Relaxed structures: I41/amd ZrSiO4(100) on I4/mmm Ba2ZnN2(110)

2 cells of ZrSiO4(100) on 2 of Ba2ZnN2(110), with [001] along [1-10]; the film is strained by −2.1% and −2.2% in the plane and +1.4% along its normal. The learned potential PET-MAD placed the film on the substrate, for up to three pairs of terminations. DFT then relaxed up to 6 Å on each side of the interface, with the rest of the substrate held and the rest of the film rigid, and the same atoms of each slab alone.

The interface (32 Ba, 32 N, 96 O, 24 Si, 16 Zn and 24 Zr atoms), relaxed in r2SCAN+rVV10:
224
Lattice="5.863 0 0 0 12.9142 0 0 0 56" pbc="T T F"
Ba 0 2.092 7.065
Ba 2.933 4.366 7.065
Zn 5.853 6.453 7.092
Ba 2.932 8.55 7.065
Ba 0.001 10.823 7.065
Zn 2.921 12.91 7.092
N 2.927 1.811 7.205
N 5.839 4.637 7.208
N 5.858 8.268 7.205
N 2.908 11.095 7.208
Zn 5.858 0 9.889
N 5.857 1.819 9.882
N 2.921 4.638 9.883
Zn 2.926 6.457 9.889
N 2.925 8.277 9.882
N 5.852 11.095 9.883
Ba 2.93 2.002 9.977
Ba 5.86 4.459 9.979
Ba 5.862 8.46 9.977
Ba 2.929 10.916 9.979
Zn 2.931 0 12.896
N 2.931 1.824 12.896
Ba 0 2.006 12.896
Ba 2.931 4.451 12.896
N 0 4.633 12.896
Zn 0 6.457 12.896
N 0 8.281 12.896
Ba 2.931 8.463 12.896
Ba 0 10.908 12.896
N 2.931 11.09 12.896
Zn 0 0 15.827
N 0 1.824 15.827
Ba 2.931 2.006 15.827
Ba 0 4.451 15.827
N 2.931 4.633 15.827
Zn 2.931 6.457 15.827
N 2.931 8.281 15.827
Ba 0 8.463 15.827
Ba 2.931 10.908 15.827
N 0 11.09 15.827
Zn 2.931 0 18.759
N 2.931 1.824 18.759
Ba 0 2.006 18.759
Ba 2.931 4.451 18.759
N 0 4.633 18.759
Zn 0 6.457 18.759
N 0 8.281 18.759
Ba 2.931 8.463 18.759
Ba 0 10.908 18.759
N 2.931 11.09 18.759
Zn 0 0 21.69
N 0 1.824 21.69
Ba 2.931 2.006 21.69
Ba 0 4.451 21.69
N 2.931 4.633 21.69
Zn 2.931 6.457 21.69
N 2.931 8.281 21.69
Ba 0 8.463 21.69
Ba 2.931 10.908 21.69
N 0 11.09 21.69
N 2.814 1.819 24.63
Ba 5.797 1.996 24.621
Ba 2.963 4.465 24.636
Ba 2.963 8.445 24.635
Ba 5.798 10.915 24.62
N 2.815 11.091 24.63
Zn 2.837 12.912 24.627
N 0.085 4.637 24.67
Zn 0.065 6.455 24.673
N 0.086 8.274 24.669
N 5.441 1.819 27.357
N 5.441 11.091 27.358
Ba 2.783 2.056 27.467
N 3.237 4.639 27.49
N 3.238 8.268 27.491
Ba 2.785 10.854 27.465
Zn 5.514 12.912 27.503
Ba 0.064 4.384 27.579
Zn 3.173 6.454 27.604
Ba 0.066 8.527 27.579
O 0.65 6.461 29.732
O 0.746 0.004 29.774
O 1.582 3.203 29.799
O 1.583 9.719 29.798
O 2.994 1.186 30.795
O 5.208 4.41 30.829
O 5.209 8.514 30.829
O 2.994 11.737 30.797
Si 1.878 0.004 30.892
Si 0.465 3.219 30.94
O 2.916 5.288 30.942
Si 1.791 6.462 30.87
O 2.916 7.636 30.944
Si 0.466 9.705 30.939
Zr 4.89 0.005 30.96
O 5.218 2.054 31.034
Zr 3.326 3.257 31.021
Zr 4.787 6.462 31.019
Zr 3.327 9.667 31.022
O 5.219 10.869 31.034
O 0.941 0.006 32.224
O 1.441 3.26 32.242
O 0.823 6.462 32.189
O 1.441 9.664 32.242
O 4.43 0.005 33.06
O 3.754 3.251 33.086
O 4.411 6.462 33.084
O 3.754 9.673 33.086
Zr 0.456 0.005 34.304
Si 3.396 0.005 34.302
O 2.326 1.208 34.315
O 5.862 2.031 34.321
Zr 1.868 3.233 34.325
Si 4.794 3.233 34.319
O 5.858 4.437 34.325
O 2.307 5.263 34.317
Zr 0.443 6.462 34.308
Si 3.376 6.462 34.322
O 2.307 7.661 34.317
O 5.858 8.487 34.325
Zr 1.868 9.692 34.324
Si 4.794 9.692 34.319
O 0 10.893 34.32
O 2.325 11.716 34.314
O 4.41 0.004 35.548
O 3.764 3.235 35.547
O 4.41 6.461 35.548
O 3.764 9.692 35.547
O 0.833 0.006 36.425
O 1.478 3.233 36.424
O 0.833 6.463 36.425
O 1.478 9.69 36.424
Si 1.863 0.006 37.66
Zr 4.81 0.005 37.66
O 2.938 1.201 37.66
O 5.234 2.039 37.66
Si 0.449 3.233 37.66
Zr 3.364 3.234 37.66
O 5.237 4.43 37.661
O 2.937 5.266 37.66
Si 1.863 6.463 37.66
Zr 4.81 6.462 37.66
O 2.938 7.658 37.66
O 5.234 8.496 37.66
Si 0.449 9.691 37.66
Zr 3.364 9.691 37.66
O 5.237 10.887 37.661
O 2.937 11.723 37.66
O 0.833 0.006 38.896
O 1.478 3.233 38.896
O 0.833 6.463 38.896
O 1.478 9.69 38.896
O 4.41 0.005 39.773
O 3.764 3.235 39.773
O 4.41 6.462 39.773
O 3.764 9.691 39.773
Zr 0.432 0.005 41.009
Si 3.38 0.005 41.009
O 2.305 1.201 41.009
O 0.006 2.038 41.008
Zr 1.879 3.234 41.009
Si 4.794 3.234 41.009
O 0.007 4.43 41.009
O 2.303 5.268 41.008
Zr 0.432 6.462 41.009
Si 3.38 6.462 41.009
O 2.305 7.658 41.009
O 0.006 8.495 41.008
Zr 1.879 9.691 41.009
Si 4.794 9.691 41.009
O 0.007 10.887 41.009
O 2.303 11.725 41.008
O 4.41 0.004 42.244
O 3.764 3.235 42.244
O 4.41 6.461 42.244
O 3.764 9.692 42.244
O 0.833 0.006 43.122
O 1.478 3.233 43.121
O 0.833 6.463 43.122
O 1.478 9.69 43.121
O 2.925 1.208 44.349
O 5.248 2.031 44.349
O 5.249 4.436 44.349
O 2.925 5.26 44.349
O 2.925 7.665 44.349
O 5.248 8.488 44.349
O 5.249 10.893 44.349
O 2.925 11.717 44.349
Si 1.859 0.005 44.351
Zr 4.792 0.005 44.362
Si 0.452 3.233 44.35
Zr 3.383 3.233 44.361
Si 1.859 6.462 44.351
Zr 4.792 6.462 44.362
Si 0.452 9.69 44.35
Zr 3.383 9.691 44.361
O 0.817 0.004 45.583
O 1.493 3.234 45.583
O 0.817 6.461 45.583
O 1.493 9.691 45.583
O 4.346 0.002 46.451
O 3.83 3.234 46.45
O 4.346 6.459 46.451
O 3.83 9.691 46.45
Zr 0.38 0.003 47.635
Zr 1.93 3.232 47.634
Zr 0.38 6.46 47.635
Zr 1.93 9.689 47.634
Si 3.416 0.003 47.813
O 2.279 1.174 47.823
O 0.034 2.061 47.826
Si 4.758 3.232 47.814
O 0.032 4.404 47.826
O 2.277 5.29 47.827
Si 3.416 6.46 47.813
O 2.279 7.631 47.823
O 0.034 8.518 47.826
Si 4.758 9.689 47.814
O 0.032 10.861 47.826
O 2.277 11.747 47.827
O 4.59 0.005 48.892
O 3.583 3.232 48.892
O 4.59 6.462 48.892
O 3.583 9.689 48.892

The strained slab of I41/amd ZrSiO4(100) alone (96 O, 24 Si and 24 Zr atoms), relaxed in r2SCAN+rVV10:
144
Lattice="5.863 0 0 0 12.9142 0 0 0 33.6" pbc="T T F"
O 0.626 0.005 7.246
O 1.639 3.235 7.246
O 0.626 6.463 7.246
O 1.639 9.692 7.246
Si 1.806 0.006 8.321
O 2.945 1.175 8.309
O 5.183 2.065 8.309
Si 0.459 3.234 8.321
O 5.183 4.403 8.31
O 2.945 5.294 8.31
Si 1.806 6.463 8.321
O 2.945 7.632 8.309
O 5.183 8.523 8.309
Si 0.46 9.691 8.321
O 5.183 10.86 8.31
O 2.945 11.751 8.31
Zr 4.835 0.006 8.497
Zr 3.293 3.234 8.497
Zr 4.835 6.463 8.497
Zr 3.293 9.691 8.497
O 0.878 0.007 9.682
O 1.387 3.234 9.682
O 0.878 6.464 9.682
O 1.387 9.691 9.682
O 4.405 0.007 10.551
O 3.723 3.234 10.551
O 4.405 6.464 10.551
O 3.723 9.691 10.551
Zr 0.431 0.007 11.775
Si 3.361 0.006 11.784
O 2.295 1.21 11.784
O 5.833 2.032 11.784
Zr 1.834 3.235 11.775
Si 4.767 3.235 11.784
O 5.834 4.438 11.783
O 2.295 5.26 11.783
Zr 0.431 6.464 11.775
Si 3.361 6.463 11.784
O 2.295 7.667 11.784
O 5.833 8.489 11.784
Zr 1.834 9.692 11.775
Si 4.767 9.692 11.784
O 5.834 10.895 11.783
O 2.295 11.718 11.783
O 4.387 0.006 13.013
O 3.741 3.236 13.013
O 4.387 6.463 13.013
O 3.741 9.694 13.013
O 0.81 0.007 13.89
O 1.455 3.235 13.89
O 0.81 6.465 13.89
O 1.455 9.692 13.89
Si 1.84 0.007 15.126
Zr 4.787 0.007 15.126
O 2.915 1.203 15.126
O 5.212 2.041 15.125
Si 0.426 3.235 15.126
Zr 3.341 3.235 15.126
O 5.214 4.431 15.126
O 2.915 5.268 15.126
Si 1.84 6.464 15.126
Zr 4.787 6.464 15.126
O 2.915 7.66 15.126
O 5.212 8.498 15.125
Si 0.426 9.692 15.126
Zr 3.341 9.692 15.126
O 5.214 10.888 15.126
O 2.915 11.725 15.126
O 0.81 0.008 16.361
O 1.455 3.234 16.362
O 0.81 6.465 16.361
O 1.455 9.691 16.362
O 4.387 0.006 17.238
O 3.741 3.236 17.239
O 4.387 6.463 17.238
O 3.741 9.693 17.239
Zr 0.41 0.007 18.474
Si 3.357 0.007 18.474
O 2.283 1.203 18.475
O 5.846 2.039 18.474
Zr 1.856 3.235 18.474
Si 4.771 3.236 18.474
O 5.847 4.431 18.474
O 2.28 5.269 18.474
Zr 0.41 6.464 18.474
Si 3.357 6.464 18.474
O 2.283 7.66 18.475
O 5.846 8.496 18.474
Zr 1.856 9.693 18.474
Si 4.771 9.693 18.474
O 5.847 10.889 18.474
O 2.28 11.727 18.474
O 4.387 0.006 19.71
O 3.741 3.236 19.71
O 4.387 6.463 19.71
O 3.741 9.694 19.71
O 0.81 0.007 20.587
O 1.455 3.235 20.587
O 0.81 6.465 20.587
O 1.455 9.692 20.587
Si 1.836 0.006 21.816
Zr 4.769 0.007 21.827
O 2.902 1.209 21.815
O 5.226 2.033 21.815
Si 0.429 3.235 21.816
Zr 3.36 3.235 21.827
O 5.226 4.437 21.814
O 2.902 5.261 21.814
Si 1.836 6.463 21.816
Zr 4.769 6.464 21.827
O 2.902 7.666 21.815
O 5.226 8.49 21.815
Si 0.429 9.692 21.816
Zr 3.36 9.692 21.827
O 5.226 10.894 21.814
O 2.902 11.718 21.814
O 0.794 0.005 23.049
O 1.47 3.235 23.049
O 0.794 6.462 23.049
O 1.47 9.693 23.049
O 4.323 0.004 23.916
O 3.807 3.235 23.916
O 4.323 6.461 23.916
O 3.807 9.692 23.916
Zr 0.357 0.004 25.101
Zr 1.907 3.234 25.1
Zr 0.357 6.462 25.101
Zr 1.907 9.691 25.1
Si 3.393 0.004 25.279
O 2.256 1.176 25.289
O 0.011 2.062 25.291
Si 4.735 3.233 25.279
O 0.009 4.405 25.291
O 2.255 5.292 25.293
Si 3.393 6.462 25.279
O 2.256 7.633 25.289
O 0.011 8.519 25.291
Si 4.735 9.69 25.279
O 0.009 10.863 25.291
O 2.255 11.749 25.293
O 4.567 0.006 26.358
O 3.561 3.233 26.357
O 4.567 6.464 26.358
O 3.561 9.691 26.357
